Relaxed structures from a DFT study of the reaction PH3(g) + H* → PH2* + H2(g) (exchange with a surface group; the two bonds swap partners) at a surface Si atom that is rebonded to a step on H-covered Si(001)-2×1 with rebonded SB steps

They can include metastable forms and reference structures, such as a clean host or a free molecule. Learned potentials proposed many of the starting structures, and made any amorphous part.

A slab (H93PSi204), relaxed in r2SCAN+rVV10 with the first 128 atoms held:
298
Lattice="15.3748 0 0 0 30.7495 0 0 0 25" pbc="T T F"
H 1.922 0.789 6
H 5.766 0.789 6
H 9.609 0.789 6
H 13.453 0.789 6
H 1.922 3.055 6
H 5.766 3.055 6
H 9.609 3.055 6
H 13.453 3.055 6
H 1.922 4.633 6
H 5.766 4.633 6
H 9.609 4.633 6
H 13.453 4.633 6
H 1.922 6.899 6
H 5.766 6.899 6
H 9.609 6.899 6
H 13.453 6.899 6
H 1.922 8.476 6
H 5.766 8.476 6
H 9.609 8.476 6
H 13.453 8.476 6
H 1.922 10.742 6
H 5.766 10.742 6
H 9.609 10.742 6
H 13.453 10.742 6
H 1.922 12.32 6
H 5.766 12.32 6
H 9.609 12.32 6
H 13.453 12.32 6
H 1.922 14.586 6
H 5.766 14.586 6
H 9.609 14.586 6
H 13.453 14.586 6
H 1.922 16.164 6
H 5.766 16.164 6
H 9.609 16.164 6
H 13.453 16.164 6
H 1.922 18.43 6
H 5.766 18.43 6
H 9.609 18.43 6
H 13.453 18.43 6
H 1.922 20.007 6
H 5.766 20.007 6
H 9.609 20.007 6
H 13.453 20.007 6
H 1.922 22.273 6
H 5.766 22.273 6
H 9.609 22.273 6
H 13.453 22.273 6
H 1.922 23.851 6
H 5.766 23.851 6
H 9.609 23.851 6
H 13.453 23.851 6
H 1.922 26.117 6
H 5.766 26.117 6
H 9.609 26.117 6
H 13.453 26.117 6
H 1.922 27.695 6
H 5.766 27.695 6
H 9.609 27.695 6
H 13.453 27.695 6
H 1.922 29.961 6
H 5.766 29.961 6
H 9.609 29.961 6
H 13.453 29.961 6
Si 1.922 1.922 6.968
Si 5.766 1.922 6.968
Si 9.609 1.922 6.968
Si 13.453 1.922 6.968
Si 1.922 5.766 6.968
Si 5.766 5.766 6.968
Si 9.609 5.766 6.968
Si 13.453 5.766 6.968
Si 1.922 9.609 6.968
Si 5.766 9.609 6.968
Si 9.609 9.609 6.968
Si 13.453 9.609 6.968
Si 1.922 13.453 6.968
Si 5.766 13.453 6.968
Si 9.609 13.453 6.968
Si 13.453 13.453 6.968
Si 1.922 17.297 6.968
Si 5.766 17.297 6.968
Si 9.609 17.297 6.968
Si 13.453 17.297 6.968
Si 1.922 21.14 6.968
Si 5.766 21.14 6.968
Si 9.609 21.14 6.968
Si 13.453 21.14 6.968
Si 1.922 24.984 6.968
Si 5.766 24.984 6.968
Si 9.609 24.984 6.968
Si 13.453 24.984 6.968
Si 1.922 28.828 6.968
Si 5.766 28.828 6.968
Si 9.609 28.828 6.968
Si 13.453 28.828 6.968
Si 0 1.922 8.327
Si 3.844 1.922 8.327
Si 7.687 1.922 8.327
Si 11.531 1.922 8.327
Si 0 5.766 8.327
Si 3.844 5.766 8.327
Si 7.687 5.766 8.327
Si 11.531 5.766 8.327
Si 0 9.609 8.327
Si 3.844 9.609 8.327
Si 7.687 9.609 8.327
Si 11.531 9.609 8.327
Si 0 13.453 8.327
Si 3.844 13.453 8.327
Si 7.687 13.453 8.327
Si 11.531 13.453 8.327
Si 0 17.297 8.327
Si 3.844 17.297 8.327
Si 7.687 17.297 8.327
Si 11.531 17.297 8.327
Si 0 21.14 8.327
Si 3.844 21.14 8.327
Si 7.687 21.14 8.327
Si 11.531 21.14 8.327
Si 0 24.984 8.327
Si 3.844 24.984 8.327
Si 7.687 24.984 8.327
Si 11.531 24.984 8.327
Si 0 28.828 8.327
Si 3.844 28.828 8.327
Si 7.687 28.828 8.327
Si 11.531 28.828 8.327
Si 0 3.844 9.63
Si 3.844 3.844 9.63
Si 7.688 3.844 9.63
Si 11.531 3.844 9.63
Si 3.863 11.527 9.614
Si 7.668 11.526 9.615
Si 11.551 11.526 9.615
Si 15.355 11.526 9.616
Si 3.863 26.911 9.616
Si 7.668 26.911 9.615
Si 11.551 26.911 9.616
Si 15.355 26.911 9.616
Si 3.869 15.38 9.669
Si 7.663 15.38 9.669
Si 11.556 15.38 9.669
Si 15.35 15.38 9.669
Si 3.877 19.218 9.711
Si 7.655 19.218 9.711
Si 11.564 19.218 9.711
Si 15.342 19.218 9.711
Si 3.868 23.057 9.669
Si 7.662 23.056 9.669
Si 11.556 23.057 9.669
Si 15.35 23.057 9.669
Si 3.845 7.718 9.794
Si 7.686 7.718 9.794
Si 11.533 7.718 9.795
Si 15.373 7.718 9.795
Si 3.846 30.719 9.795
Si 7.686 30.719 9.795
Si 11.533 30.719 9.794
Si 15.373 30.719 9.795
Si 1.922 3.844 10.944
Si 5.766 3.844 10.944
Si 9.609 3.844 10.944
Si 13.453 3.844 10.944
Si 1.922 11.497 10.869
Si 9.609 11.498 10.868
Si 1.922 26.94 10.869
Si 9.609 26.94 10.869
Si 5.765 11.58 10.956
Si 13.453 11.58 10.957
Si 1.922 15.38 10.953
Si 9.61 15.381 10.953
Si 1.922 19.218 11.006
Si 9.609 19.218 11.006
Si 1.922 23.056 10.953
Si 9.609 23.056 10.953
Si 5.766 26.857 10.958
Si 13.453 26.857 10.958
Si 5.766 15.428 11.073
Si 13.453 15.427 11.073
Si 5.766 23.009 11.073
Si 13.453 23.008 11.073
Si 1.922 7.758 11.234
Si 5.765 7.777 11.243
Si 9.609 7.759 11.234
Si 13.453 7.778 11.245
Si 5.766 19.218 11.174
Si 13.453 19.218 11.174
Si 1.922 30.679 11.234
Si 5.766 30.659 11.245
Si 9.609 30.679 11.234
Si 13.453 30.659 11.245
Si 1.923 13.393 12.162
Si 9.611 13.394 12.162
Si 1.922 25.043 12.161
Si 9.61 25.043 12.161
Si 5.766 13.469 12.338
Si 13.453 13.47 12.339
Si 1.922 17.269 12.304
Si 9.61 17.269 12.304
Si 1.922 21.167 12.304
Si 9.609 21.168 12.304
Si 5.766 24.966 12.338
Si 13.453 24.966 12.338
Si 1.922 2.01 12.429
Si 5.765 2.004 12.426
Si 9.61 2.01 12.429
Si 13.453 2.003 12.427
Si 1.922 5.678 12.428
Si 5.765 5.685 12.426
Si 9.609 5.679 12.429
Si 13.453 5.684 12.426
Si 1.923 9.849 12.525
Si 9.609 9.851 12.524
Si 1.922 28.588 12.525
Si 9.609 28.588 12.526
Si 5.766 9.879 12.553
Si 13.452 9.879 12.559
Si 5.766 17.272 12.556
Si 13.453 17.272 12.556
Si 5.765 21.164 12.556
Si 13.453 21.164 12.556
Si 5.765 28.557 12.56
Si 13.453 28.557 12.559
Si -0.001 2.638 13.642
Si 3.845 2.639 13.642
Si 7.686 2.638 13.642
Si 11.533 2.639 13.641
Si 3.845 5.05 13.642
Si 7.686 5.05 13.641
Si 11.533 5.05 13.642
Si 15.373 5.049 13.641
Si 0.063 13.133 13.567
Si 3.783 13.132 13.568
Si 7.751 13.132 13.565
Si 11.469 13.132 13.569
Si 0.063 25.303 13.567
Si 3.781 25.303 13.567
Si 7.75 25.303 13.567
Si 11.469 25.303 13.567
Si 0.024 10.634 13.736
Si 3.823 10.633 13.736
Si 7.709 10.628 13.746
Si 11.508 10.633 13.739
Si 0.024 27.802 13.736
Si 3.82 27.802 13.736
Si 7.711 27.802 13.737
Si 11.508 27.801 13.736
Si 0.116 17.18 13.804
Si 3.728 17.181 13.803
Si 7.803 17.18 13.804
Si 11.416 17.179 13.804
Si 0.116 21.256 13.804
Si 3.729 21.256 13.804
Si 7.803 21.256 13.804
Si 11.416 21.256 13.804
Si 0.712 15.067 14.9
Si 3.133 15.067 14.9
Si 8.399 15.065 14.9
Si 10.82 15.066 14.901
Si 0.712 23.369 14.9
Si 3.133 23.369 14.901
Si 8.399 23.369 14.9
Si 10.82 23.369 14.9
H 0 2.113 15.04
H 3.845 2.113 15.04
H 7.686 2.113 15.04
H 11.531 2.113 15.039
H 0 5.575 15.039
H 3.844 5.577 15.039
H 7.686 5.575 15.039
H 11.532 5.576 15.04
Si 0.714 19.218 14.981
Si 3.129 19.218 14.98
Si 8.402 19.218 14.98
Si 10.817 19.218 14.98
H 0.04 10.143 15.145
H 3.805 10.139 15.145
H 11.499 10.14 15.147
H 0.039 28.293 15.146
H 3.804 28.294 15.145
H 7.727 28.293 15.146
H 11.492 28.293 15.146
H 7.571 8.593 15.623
P 7.882 9.952 15.906
H 6.537 10.278 16.235
H 0.228 15.067 16.313
H 3.617 15.067 16.313
H 7.914 15.066 16.313
H 11.303 15.067 16.315
H 0.228 23.369 16.313
H 3.616 23.369 16.314
H 7.915 23.369 16.313
H 11.304 23.369 16.314
H 0.222 19.219 16.391
H 3.622 19.218 16.39
H 7.909 19.219 16.39
H 11.31 19.219 16.39
